Relaxed crystal structures

Zr3Cu5 (I4/mmm), relaxed in r2SCAN:
{"group": "I4/mmm", "cell": {"a": 4.437, "c": 12.846}, "sites": [["Zr", "2a", 0, 0, 0], ["Zr", "4e", 0, 0, 0.268], ["Cu", "2b", 0, 0, 0.5], ["Cu", "8g", 0, 0.5, 0.1118]]}

Zr3Cu5 (Cmcm), relaxed in r2SCAN:
{"group": "Cmcm", "cell": {"a": 8.839, "b": 6.461, "c": 8.938}, "sites": [["Zr", "4c", 0, 0.6259, 0.25], ["Zr", "8e", 0.204, 0, 0], ["Cu", "4c", 0, 0.0356, 0.25], ["Cu", "8f", 0, 0.3157, 0.4474], ["Cu", "8g", 0.2071, 0.2846, 0.25]]}

Zr3Cu5 (P4/mmm), relaxed in r2SCAN:
{"group": "P4/mmm", "cell": {"a": 3.269, "c": 11.817}, "sites": [["Zr", "1a", 0, 0, 0], ["Zr", "2h", 0.5, 0.5, 0.363], ["Cu", "2h", 0.5, 0.5, 0.1306], ["Cu", "2g", 0, 0, 0.2305], ["Cu", "1b", 0, 0, 0.5]]}

Zr3Cu5 (P-1), relaxed in r2SCAN:
{"group": "P-1", "cell": {"a": 6.699, "b": 6.908, "c": 8.988, "alpha": 80.43, "beta": 82.42, "gamma": 68.8}, "sites": [["Zr", "1a", 0, 0, 0], ["Zr", "2i", 0.7576, 0.2804, 0.3605], ["Zr", "2i", 0.4473, 0.7773, 0.1194], ["Zr", "2i", 0.293, 0.1301, 0.3899], ["Zr", "2i", 0.0007, 0.4056, 0.7949], ["Cu", "2i", 0.6648, 0.4555, 0.6196], ["Cu", "2i", 0.5555, 0.6342, 0.8476], ["Cu", "2i", 0.9604, 0.1093, 0.6376], ["Cu", "2i", 0.7819, 0.4121, 0.059], ["Cu", "2i", 0.6005, 0.7149, 0.3945], ["Cu", "2i", 0.319, 0.01, 0.7941], ["Cu", "2i", 0.197, 0.2213, 0.0787], ["Cu", "1g", 0, 0.5, 0.5]]}

Zr3Cu5 (C2), no spin, relaxed in r2SCAN:
{"group": "C2", "cell": {"a": 13.286, "b": 4.814, "c": 14.173, "beta": 122.58}, "sites": [["Zr", "2a", 0, 0.2, 0], ["Zr", "4c", 0.9238, 0.8489, 0.6673], ["Zr", "4c", 0.8704, 0.3649, 0.4721], ["Zr", "4c", 0.8076, -0.0933, 0.2821], ["Zr", "4c", 0.8032, 0.5767, 0.0975], ["Cu", "4c", 0.9185, 0.3446, 0.7565], ["Cu", "4c", 0.9907, 0.7149, 0.899], ["Cu", "4c", 0.2609, 0.359, 0.4438], ["Cu", "4c", 0.2008, -0.076, 0.2293], ["Cu", "4c", 0.1749, 0.6012, 0.0767], ["Cu", "4c", 0.1037, 0.0802, 0.8653], ["Cu", "4c", 0.0647, 0.379, 0.685], ["Cu", "2b", 0, 0.8575, 0.5]]}

Zr3Cu5 (P21), relaxed in r2SCAN:
{"group": "P2_1", "cell": {"a": 7.884, "b": 9.326, "c": 17.25, "beta": 84.49}, "sites": [["Zr", "2a", 0.0362, 0.304, 0.0263], ["Zr", "2a", 0.4157, 0.4988, 0.0258], ["Zr", "2a", 0.1512, -0.0006, 0.1087], ["Zr", "2a", 0.6615, 0.2478, 0.1148], ["Zr", "2a", 0.6415, 0.7474, 0.1036], ["Zr", "2a", 0.263, 0.6896, 0.1917], ["Zr", "2a", 0.3336, 0.1969, 0.2437], ["Zr", "2a", 0.8889, 0.4957, 0.1894], ["Zr", "2a", 0.72, -0.0024, 0.2439], ["Zr", "2a", 0.459, 0.5007, 0.3275], ["Zr", "2a", 0.9524, 0.2343, 0.3454], ["Zr", "2a", 0.9345, 0.7444, 0.3205], ["Zr", "2a", 0.5515, 0.81, 0.4276], ["Zr", "2a", 0.196, -0.0055, 0.3972], ["Zr", "2a", 0.0585, 0.509, 0.4521], ["Cu", "2a", 0.8236, 0.0047, 0.0843], ["Cu", "2a", 0.7666, 0.5058, 0.0432], ["Cu", "2a", 0.3668, 0.2024, 0.0534], ["Cu", "2a", 0.3438, 0.7943, 0.0379], ["Cu", "2a", 0.2164, 0.3957, 0.1521], ["Cu", "2a", 0.0873, 0.5996, 0.0617], ["Cu", "2a", 0.5354, 0.4897, 0.1751], ["Cu", "2a", 0.9624, 0.2025, 0.186], ["Cu", "2a", 0.9367, 0.7936, 0.165], ["Cu", "2a", 0.4788, -0.0085, 0.1338], ["Cu", "2a", 0.1315, 0.4759, 0.2981], ["Cu", "2a", 0.0679, -0.016, 0.2601], ["Cu", "2a", 0.6716, 0.2916, 0.2684], ["Cu", "2a", 0.6423, 0.7029, 0.2561], ["Cu", "2a", 0.5243, 0.0885, 0.372], ["Cu", "2a", 0.3991, 0.8976, 0.275], ["Cu", "2a", 0.8302, -0.0124, 0.3982], ["Cu", "2a", 0.2941, 0.2859, 0.4015], ["Cu", "2a", 0.251, 0.7077, 0.3622], ["Cu", "2a", 0.8003, 0.4918, 0.3442], ["Cu", "2a", 0.6083, 0.3111, 0.4175], ["Cu", "2a", 0.3201, 0.0471, 0.528], ["Cu", "2a", 0.3755, 0.5646, 0.4903], ["Cu", "2a", 0.8242, 0.2748, 0.5016], ["Cu", "2a", 0.8763, 0.7561, 0.4778]]}

Zr3Cu5 (Fmm2), relaxed in r2SCAN:
{"group": "Fmm2", "cell": {"a": 12.343, "b": 43.871, "c": 9.419}, "sites": [["Zr", "8c", 0, 0.0917, 0.0095], ["Zr", "16e", 0.1939, 0.089, 0.4964], ["Zr", "8c", 0, 0.0459, 0.3152], ["Zr", "16e", 0.2639, 0.0361, 0.2569], ["Zr", "8c", 0, 0.1308, 0.6869], ["Zr", "8c", 0, 0.1553, 0.1925], ["Zr", "16e", 0.2484, 0.1429, 0.2341], ["Zr", "8c", 0, 0.1967, 0.5], ["Zr", "16e", 0.1908, 0.1965, -0.0001], ["Zr", "8c", 0, 0.2378, 0.8105], ["Zr", "8b", 0.25, 0.25, 0.2639], ["Cu", "16e", 0.1494, 0.0895, 0.2064], ["Cu", "16e", 0.1453, 0.0891, 0.7935], ["Cu", "8c", 0, 0.0669, 0.5945], ["Cu", "8c", 0, 0.11, 0.3891], ["Cu", "16e", 0.1359, 0.0448, 0.0306], ["Cu", "16e", 0.153, 0.0265, 0.4986], ["Cu", "16e", 0.1472, 0.1339, -0.0214], ["Cu", "16e", 0.1451, 0.1524, 0.4792], ["Cu", "16e", 0.1463, 0.1983, 0.2957], ["Cu", "16e", 0.1461, 0.1946, 0.704], ["Cu", "8c", 0, 0.1744, 0.8926], ["Cu", "8c", 0, 0.2185, 0.1071], ["Cu", "16e", 0.1455, 0.2405, 0.5198], ["Cu", "8c", 0, 0.0462, 0.8232], ["Cu", "8d", 0.0974, 0, 0.8972], ["Cu", "4a", 0, 0, 0.6465], ["Cu", "4a", 0, 0, 0.1209]]}

Zr3Cu5 (Cmcm), no spin, relaxed in r2SCAN:
{"group": "Cmcm", "cell": {"a": 4.104, "b": 9.985, "c": 12.463}, "sites": [["Zr", "8f", 0, 0.4179, 0.1123], ["Zr", "4c", 0, 0.1342, 0.25], ["Cu", "8f", 0, 0.7082, 0.0956], ["Cu", "8f", 0, 0.1095, 0.0373], ["Cu", "4c", 0, 0.8544, 0.25]]}

Zr3Cu5 (P21), relaxed in r2SCAN:
{"group": "P2_1", "cell": {"a": 7.78, "b": 9.194, "c": 18.063, "beta": 77.4}, "sites": [["Zr", "2a", 0.0265, 0.31, 0.0258], ["Zr", "2a", 0.409, 0.5045, 0.0246], ["Zr", "2a", 0.1193, 0.0057, 0.1094], ["Zr", "2a", 0.6276, 0.2538, 0.1143], ["Zr", "2a", 0.6175, 0.754, 0.0995], ["Zr", "2a", 0.2172, 0.7003, 0.1866], ["Zr", "2a", 0.2685, 0.2, 0.2417], ["Zr", "2a", 0.8337, 0.5051, 0.189], ["Zr", "2a", 0.6563, 0.0033, 0.2411], ["Zr", "2a", 0.3637, 0.5017, 0.317], ["Zr", "2a", 0.8771, 0.2534, 0.3317], ["Zr", "2a", 0.8711, 0.7548, 0.3199], ["Zr", "2a", 0.4589, 0.809, 0.3926], ["Zr", "2a", 0.0671, 0.0122, 0.4278], ["Zr", "2a", 0.5095, 0.2895, 0.4436], ["Cu", "2a", 0.8015, 0.0125, 0.0829], ["Cu", "2a", 0.7604, 0.5128, 0.0409], ["Cu", "2a", 0.3518, 0.2077, 0.0527], ["Cu", "2a", 0.3316, 0.8013, 0.0357], ["Cu", "2a", 0.1762, 0.4003, 0.1493], ["Cu", "2a", 0.0688, 0.6068, 0.0626], ["Cu", "2a", 0.4878, 0.4974, 0.1698], ["Cu", "2a", 0.9109, 0.2104, 0.1816], ["Cu", "2a", 0.8913, 0.8006, 0.1644], ["Cu", "2a", 0.4398, -0.0052, 0.1345], ["Cu", "2a", 0.0533, 0.4926, 0.2856], ["Cu", "2a", 0.0033, -0.0019, 0.2609], ["Cu", "2a", 0.6016, 0.2995, 0.2676], ["Cu", "2a", 0.583, 0.7077, 0.2494], ["Cu", "2a", 0.4053, 0.102, 0.3594], ["Cu", "2a", 0.3, 0.9012, 0.281], ["Cu", "2a", 0.7139, 0.0086, 0.3989], ["Cu", "2a", 0.1592, 0.3079, 0.3981], ["Cu", "2a", 0.1376, 0.7081, 0.3838], ["Cu", "2a", 0.6757, 0.5165, 0.3499], ["Cu", "2a", 0.9302, 0.5079, 0.4193], ["Cu", "2a", 0.3646, 0.0366, 0.5027], ["Cu", "2a", 0.3092, 0.5429, 0.468], ["Cu", "2a", 0.8509, 0.2705, 0.4854], ["Cu", "2a", 0.8323, 0.7706, 0.4709]]}

Zr3Cu5 (P21), relaxed in r2SCAN:
{"group": "P2_1", "cell": {"a": 7.766, "b": 9.46, "c": 17.438, "beta": 80.12}, "sites": [["Zr", "2a", 0.03, 0.31, 0.0276], ["Zr", "2a", 0.4072, 0.507, 0.0271], ["Zr", "2a", 0.1368, 0.0038, 0.1117], ["Zr", "2a", 0.6472, 0.2588, 0.1177], ["Zr", "2a", 0.6249, 0.7548, 0.0962], ["Zr", "2a", 0.22, 0.6892, 0.1911], ["Zr", "2a", 0.3008, 0.2115, 0.2412], ["Zr", "2a", 0.8492, 0.4995, 0.197], ["Zr", "2a", 0.6811, 0.0056, 0.2454], ["Zr", "2a", 0.4348, 0.5367, 0.3312], ["Zr", "2a", 0.8986, 0.2309, 0.3488], ["Zr", "2a", 0.8494, 0.7333, 0.3289], ["Zr", "2a", 0.0647, 0.5372, 0.4527], ["Zr", "2a", 0.1688, 0.0122, 0.3898], ["Zr", "2a", 0.4589, 0.3604, 0.4813], ["Cu", "2a", 0.8137, 0.0136, 0.0843], ["Cu", "2a", 0.7595, 0.5109, 0.043], ["Cu", "2a", 0.358, 0.2106, 0.0571], ["Cu", "2a", 0.3313, 0.7992, 0.036], ["Cu", "2a", 0.1857, 0.4024, 0.1521], ["Cu", "2a", 0.0661, 0.604, 0.063], ["Cu", "2a", 0.4976, 0.4942, 0.1777], ["Cu", "2a", 0.9363, 0.2066, 0.1898], ["Cu", "2a", 0.9044, 0.7964, 0.1663], ["Cu", "2a", 0.4712, 1.0054, 0.129], ["Cu", "2a", 0.0972, 0.4778, 0.3], ["Cu", "2a", 0.0208, 0.9712, 0.264], ["Cu", "2a", 0.6223, 0.3017, 0.2773], ["Cu", "2a", 0.5898, 0.7264, 0.2417], ["Cu", "2a", 0.5031, 0.1217, 0.3822], ["Cu", "2a", 0.3453, 0.9127, 0.2558], ["Cu", "2a", 0.7753, -0.0183, 0.4004], ["Cu", "2a", 0.2325, 0.293, 0.3868], ["Cu", "2a", 0.1843, 0.74, 0.3534], ["Cu", "2a", 0.7545, 0.4687, 0.3689], ["Cu", "2a", 0.4822, 0.8369, 0.3715], ["Cu", "2a", 0.3066, 0.0981, 0.514], ["Cu", "2a", 0.3814, 0.6301, 0.4823], ["Cu", "2a", 0.7999, 0.3301, 0.4998], ["Cu", "2a", 0.9099, 0.7907, 0.4735]]}

Zr3Cu5 (Cmce), relaxed in r2SCAN:
{"group": "Cmce", "cell": {"a": 12.062, "b": 9.195, "c": 9.223}, "sites": [["Zr", "8d", 0.197, 0, 0], ["Zr", "8e", 0.25, 0.2438, 0.25], ["Zr", "8f", 0, 0.1937, 0.1965], ["Cu", "8f", 0, 0.1002, 0.9017], ["Cu", "16g", 0.1161, 0.1853, 0.4775], ["Cu", "16g", 0.1182, 0.0252, 0.6894]]}

Zr3Cu5 (Cmce), no spin, relaxed in r2SCAN:
{"group": "Cmce", "cell": {"a": 12.06, "b": 9.196, "c": 9.222}, "sites": [["Zr", "8d", 0.1967, 0, 0], ["Zr", "8e", 0.25, 0.2436, 0.25], ["Zr", "8f", 0, 0.1935, 0.1966], ["Cu", "8f", 0, 0.1004, 0.9016], ["Cu", "16g", 0.1163, 0.1853, 0.4776], ["Cu", "16g", 0.1185, 0.0252, 0.6894]]}

Zr8Cu15 (P21), no spin, relaxed in r2SCAN:
{"group": "P2_1", "cell": {"a": 7.917, "b": 9.318, "c": 10.498, "beta": 67.33}, "sites": [["Zr", "2a", 0.0188, 0.197, 0.0463], ["Zr", "2a", 0.3957, 0.9965, 0.0493], ["Zr", "2a", 0.0828, 0.5076, 0.1955], ["Zr", "2a", 0.5651, 0.2347, 0.223], ["Zr", "2a", 0.5549, 0.7459, 0.1837], ["Zr", "2a", 0.1001, 0.8114, 0.3739], ["Zr", "2a", 0.7657, 0.9957, 0.32], ["Zr", "2a", 0.5917, 0.5108, 0.4145], ["Cu", "2a", 0.7761, 0.4785, 0.1422], ["Cu", "2a", 0.7373, 0.9842, 0.0735], ["Cu", "2a", 0.334, 0.2925, 0.0881], ["Cu", "2a", 0.3172, 0.7056, 0.0545], ["Cu", "2a", 0.1108, 0.089, 0.2757], ["Cu", "2a", 0.0539, 0.8971, 0.1091], ["Cu", "2a", 0.3998, 0.9899, 0.321], ["Cu", "2a", 0.8646, 0.29, 0.3215], ["Cu", "2a", 0.8426, 0.7091, 0.2582], ["Cu", "2a", 0.4118, 0.4903, 0.2248], ["Cu", "2a", 0.1671, 0.3118, 0.3515], ["Cu", "2a", 0.801, 0.0485, 0.5512], ["Cu", "2a", 0.8825, 0.5655, 0.4814], ["Cu", "2a", 0.3255, 0.2755, 0.4996], ["Cu", "2a", 0.3896, 0.7571, 0.4638]]}

Zr3Cu5 (P1), relaxed in r2SCAN:
{"group": "P1", "cell": {"a": 7.796, "b": 9.255, "c": 18.239, "alpha": 76.8, "beta": 80.82, "gamma": 89.69}, "sites": [["Zr", "1a", 0.03, 0.297, 0.026], ["Zr", "1a", 0.9697, 0.8191, 0.9751], ["Zr", "1a", 0.409, 0.4909, 0.0257], ["Zr", "1a", 0.5854, 0.014, 0.975], ["Zr", "1a", 0.1338, 0.9556, 0.1088], ["Zr", "1a", 0.8658, 0.5524, 0.8936], ["Zr", "1a", 0.6398, 0.2014, 0.114], ["Zr", "1a", 0.3597, 0.8075, 0.8841], ["Zr", "1a", 0.6252, 0.7063, 0.1018], ["Zr", "1a", 0.3692, 0.2947, 0.8983], ["Zr", "1a", 0.2402, 0.6119, 0.1895], ["Zr", "1a", 0.7532, 0.2846, 0.8151], ["Zr", "1a", 0.3009, 0.0877, 0.2452], ["Zr", "1a", 0.7001, 0.804, 0.757], ["Zr", "1a", 0.8586, 0.4178, 0.1893], ["Zr", "1a", 0.1428, 0.0896, 0.8112], ["Zr", "1a", 0.6764, 0.8945, 0.2415], ["Zr", "1a", 0.3136, 0.6048, 0.7609], ["Zr", "1a", 0.4034, 0.3608, 0.3234], ["Zr", "1a", 0.6138, 0.1739, 0.6691], ["Zr", "1a", 0.912, 0.1036, 0.3308], ["Zr", "1a", 0.1036, 0.8969, 0.6683], ["Zr", "1a", 0.9072, 0.6145, 0.3107], ["Zr", "1a", 0.0626, 0.3802, 0.6819], ["Zr", "1a", 0.4981, 0.609, 0.4094], ["Zr", "1a", 0.4784, 0.4972, 0.5893], ["Zr", "1a", 0.1153, 0.8111, 0.4075], ["Zr", "1a", 0.8645, 0.6968, 0.5867], ["Zr", "1a", -0.0359, 0.289, 0.4582], ["Zr", "1a", 0.4371, 0.0236, 0.5431], ["Cu", "1a", 0.8096, 0.9729, 0.0831], ["Cu", "1a", 0.1893, 0.5495, 0.9169], ["Cu", "1a", 0.7597, 0.4911, 0.0432], ["Cu", "1a", 0.2347, 0.0288, 0.9586], ["Cu", "1a", 0.3564, 0.1832, 0.0521], ["Cu", "1a", 0.6384, 0.7284, 0.9493], ["Cu", "1a", 0.3346, 0.782, 0.036], ["Cu", "1a", 0.6601, 0.316, 0.9642], ["Cu", "1a", 0.193, 0.3296, 0.1533], ["Cu", "1a", 0.803, 0.9581, 0.8547], ["Cu", "1a", 0.0752, 0.5749, 0.0633], ["Cu", "1a", 0.9217, 0.1312, 0.9386], ["Cu", "1a", 0.5064, 0.4171, 0.1734], ["Cu", "1a", 0.502, 0.0736, 0.82], ["Cu", "1a", 0.9305, 0.1268, 0.1805], ["Cu", "1a", 0.0647, 0.7904, 0.8187], ["Cu", "1a", 0.9106, 0.7275, 0.1612], ["Cu", "1a", 0.0853, 0.3715, 0.8354], ["Cu", "1a", 0.4563, 0.9348, 0.134], ["Cu", "1a", 0.5408, 0.5524, 0.8674], ["Cu", "1a", 0.0805, 0.358, 0.2998], ["Cu", "1a", 0.8971, 0.0895, 0.7219], ["Cu", "1a", 0.0327, 0.8831, 0.2586], ["Cu", "1a", 0.9579, 0.6079, 0.7421], ["Cu", "1a", 0.6323, 0.1833, 0.2636], ["Cu", "1a", 0.3857, 0.9307, 0.7291], ["Cu", "1a", 0.6066, 0.5943, 0.2521], ["Cu", "1a", 0.3833, 0.3223, 0.745], ["Cu", "1a", 0.4628, 0.9223, 0.3764], ["Cu", "1a", 0.5219, 0.7725, 0.6376], ["Cu", "1a", 0.34, 0.772, 0.2825], ["Cu", "1a", 0.6565, 0.5212, 0.7114], ["Cu", "1a", 0.7801, 0.8271, 0.3813], ["Cu", "1a", 0.1909, 0.6463, 0.628], ["Cu", "1a", 0.2359, 0.1133, 0.3993], ["Cu", "1a", 0.7983, 0.9794, 0.6099], ["Cu", "1a", 0.1737, 0.5291, 0.3816], ["Cu", "1a", 0.8263, 0.3953, 0.5869], ["Cu", "1a", 0.7374, 0.3686, 0.3483], ["Cu", "1a", 0.2928, 0.1772, 0.6511], ["Cu", "1a", 0.5804, 0.142, 0.4051], ["Cu", "1a", 0.0414, 0.1838, 0.5913], ["Cu", "1a", 0.304, 0.7803, 0.5115], ["Cu", "1a", 0.6108, 0.7761, 0.5009], ["Cu", "1a", 0.306, 0.3081, 0.4874], ["Cu", "1a", 0.6187, 0.3102, 0.4984], ["Cu", "1a", 0.7984, -0.007, 0.4777], ["Cu", "1a", 0.0817, -0.0194, 0.5189], ["Cu", "1a", 0.8188, 0.5675, 0.4656], ["Cu", "1a", 0.1264, 0.5229, 0.5187]]}

Zr3Cu5 (C2/c), relaxed in r2SCAN:
{"group": "C2/c", "cell": {"a": 12.449, "b": 8.96, "c": 9.016, "beta": 95.68}, "sites": [["Zr", "8f", 0.0614, 0.2207, 0.441], ["Zr", "8f", 0.1628, 0.1263, 0.9263], ["Zr", "8f", 0.1938, 0.4111, 0.7205], ["Cu", "4e", 0, 0.4509, 0.25], ["Cu", "4e", 0, 0.7335, 0.25], ["Cu", "8f", 0.0738, 0.0081, 0.6638], ["Cu", "8f", 0.09, 0.4388, 0.9757], ["Cu", "8f", 0.1465, 0.2774, 0.1839], ["Cu", "8f", 0.2514, 0.1294, 0.5797]]}

Sc3Cu5 (C2/c), no spin, relaxed in r2SCAN:
{"group": "C2/c", "cell": {"a": 12.454, "b": 8.854, "c": 9.032, "beta": 95.45}, "sites": [["Sc", "8f", 0.0593, 0.2241, 0.4394], ["Sc", "8f", 0.1587, 0.1188, 0.931], ["Sc", "8f", 0.1929, 0.4061, 0.7214], ["Cu", "4e", 0, 0.4585, 0.25], ["Cu", "4e", 0, 0.739, 0.25], ["Cu", "8f", 0.0753, 0.008, 0.6654], ["Cu", "8f", 0.0918, 0.4381, 0.9754], ["Cu", "8f", 0.1468, 0.2793, 0.1843], ["Cu", "8f", 0.2494, 0.1304, 0.5843]]}

Sc3Cu5 (P21), no spin, relaxed in r2SCAN:
{"group": "P2_1", "cell": {"a": 7.84, "b": 9.278, "c": 17.216, "beta": 84.2}, "sites": [["Sc", "2a", 0.0372, 0.304, 0.0242], ["Sc", "2a", 0.4287, 0.5019, 0.0226], ["Sc", "2a", 0.1523, 0.004, 0.1105], ["Sc", "2a", 0.6612, 0.2492, 0.1121], ["Sc", "2a", 0.6407, 0.7502, 0.107], ["Sc", "2a", 0.2624, 0.693, 0.1924], ["Sc", "2a", 0.3337, 0.199, 0.2431], ["Sc", "2a", 0.8733, 0.4982, 0.1914], ["Sc", "2a", 0.7343, -0.0031, 0.2397], ["Sc", "2a", 0.4545, 0.4927, 0.3303], ["Sc", "2a", 0.9441, 0.2347, 0.3436], ["Sc", "2a", 0.9371, 0.742, 0.3219], ["Sc", "2a", 0.5447, 0.8059, 0.4254], ["Sc", "2a", 0.19, -0.0098, 0.3966], ["Sc", "2a", 0.0637, 0.5039, 0.4466], ["Cu", "2a", 0.827, 0.0085, 0.0803], ["Cu", "2a", 0.7773, 0.5135, 0.0424], ["Cu", "2a", 0.3626, 0.21, 0.054], ["Cu", "2a", 0.3349, 0.7938, 0.0397], ["Cu", "2a", 0.2151, 0.3965, 0.15], ["Cu", "2a", 0.0892, 0.601, 0.0616], ["Cu", "2a", 0.5209, 0.4842, 0.1756], ["Cu", "2a", 0.9707, 0.2126, 0.1863], ["Cu", "2a", 0.9435, 0.7902, 0.1607], ["Cu", "2a", 0.4793, -0.006, 0.1354], ["Cu", "2a", 0.1272, 0.4711, 0.292], ["Cu", "2a", 0.0723, -0.0162, 0.2609], ["Cu", "2a", 0.6645, 0.2896, 0.268], ["Cu", "2a", 0.6301, 0.7041, 0.2613], ["Cu", "2a", 0.5266, 0.0841, 0.3699], ["Cu", "2a", 0.4026, 0.9023, 0.2736], ["Cu", "2a", 0.8305, -0.0161, 0.3974], ["Cu", "2a", 0.2941, 0.2746, 0.403], ["Cu", "2a", 0.2567, 0.7069, 0.3577], ["Cu", "2a", 0.7954, 0.4944, 0.348], ["Cu", "2a", 0.6052, 0.3063, 0.4198], ["Cu", "2a", 0.3223, 0.0427, 0.5233], ["Cu", "2a", 0.3723, 0.5568, 0.4916], ["Cu", "2a", 0.8245, 0.2677, 0.5028], ["Cu", "2a", 0.8772, 0.7509, 0.4769]]}
